Relaxed surfaces of Pd7B3 (P63mc)

Miller indices refer to the conventional cell with roughly a = 7.6 Å, c = 4.9 Å. A slab's termination, or an adsorbate's site, needn't be the most stable one. Unless it was free, the lattice is the bulk crystal's, which may come from another functional.

A (10-10) slab with BPd15 beyond the crystal's formula (B22Pd64), relaxed in PBEsol:
86
Lattice="4.837 0 0 0 15.1592 0 0 0 29.5963" pbc="T T F"
Pd 4.794 11.402 7.397
Pd 2.36 10.042 8.131
Pd 2.389 12.765 8.138
Pd 3.19 3.603 8.478
Pd 4.782 8.886 8.544
Pd 4.789 6.056 8.638
Pd 4.826 13.901 8.565
Pd 0.104 1.536 8.673
B 3.66 11.39 9.067
B 1.924 2.182 9.194
Pd 2.476 0.149 9.31
Pd 2.399 7.498 9.304
Pd 0.801 3.809 9.965
B 1.333 9.205 10.04
Pd 0.727 11.396 9.979
B 1.329 13.622 10.109
B 1.274 5.874 10.169
Pd 3.211 9.938 10.738
Pd 3.2 12.84 10.741
Pd 3.306 2.37 10.835
Pd 3.204 5.216 10.762
Pd 0.117 7.586 10.894
Pd 0.098 15.135 10.936
Pd 2.499 -0.001 12.111
Pd 2.517 7.599 12.09
Pd 0.818 5.221 12.343
Pd 0.825 9.959 12.319
Pd 0.83 12.787 12.35
Pd 0.853 2.402 12.397
B 3.73 1.629 12.749
B 3.692 5.936 12.711
B 3.741 9.227 12.735
B 3.751 13.547 12.733
Pd 3.26 11.381 13.141
Pd 3.254 3.801 13.192
Pd 0.017 0.009 13.713
Pd 4.831 7.577 13.688
B 1.283 3.767 13.978
B 1.304 11.369 13.955
Pd 2.532 1.374 14.513
Pd 2.533 6.202 14.498
Pd 2.523 8.976 14.458
Pd 2.545 13.778 14.492
Pd 0.104 2.393 15.138
Pd 0.115 5.167 15.098
Pd 0.114 9.995 15.084
Pd 0.126 12.751 15.104
B 3.723 0 15.641
B 3.701 7.602 15.618
Pd 2.413 3.792 15.908
Pd 2.436 11.36 15.883
Pd 0.835 7.568 16.404
Pd 0.841 15.147 16.456
B 1.312 9.741 16.847
B 1.323 2.142 16.862
B 1.274 5.433 16.885
B 1.332 12.982 16.863
Pd 3.272 8.968 17.199
Pd 3.248 13.741 17.247
Pd 3.243 1.41 17.277
Pd 3.236 6.148 17.253
Pd 0.099 3.771 17.507
Pd 0.08 11.37 17.485
Pd 2.535 3.784 18.702
Pd 2.517 11.393 18.66
Pd 0.786 6.153 18.835
Pd 0.888 8.999 18.762
Pd 0.793 1.432 18.858
Pd 0.781 13.688 18.856
B 3.693 5.495 19.427
B 3.748 12.906 19.487
B 3.751 2.164 19.556
Pd 3.22 7.56 19.632
Pd 3.146 15.132 19.617
Pd 4.817 3.871 20.292
Pd 0.057 11.221 20.287
B 4.343 9.188 20.402
B 1.242 15.139 20.529
Pd 2.522 9.833 20.923
Pd 2.37 5.313 20.958
Pd 2.407 12.627 21.031
Pd 2.363 2.484 21.052
Pd 0.771 7.767 21.119
Pd 4.778 1.327 21.465
Pd 4.807 13.763 21.458
Pd 2.376 15.127 22.199
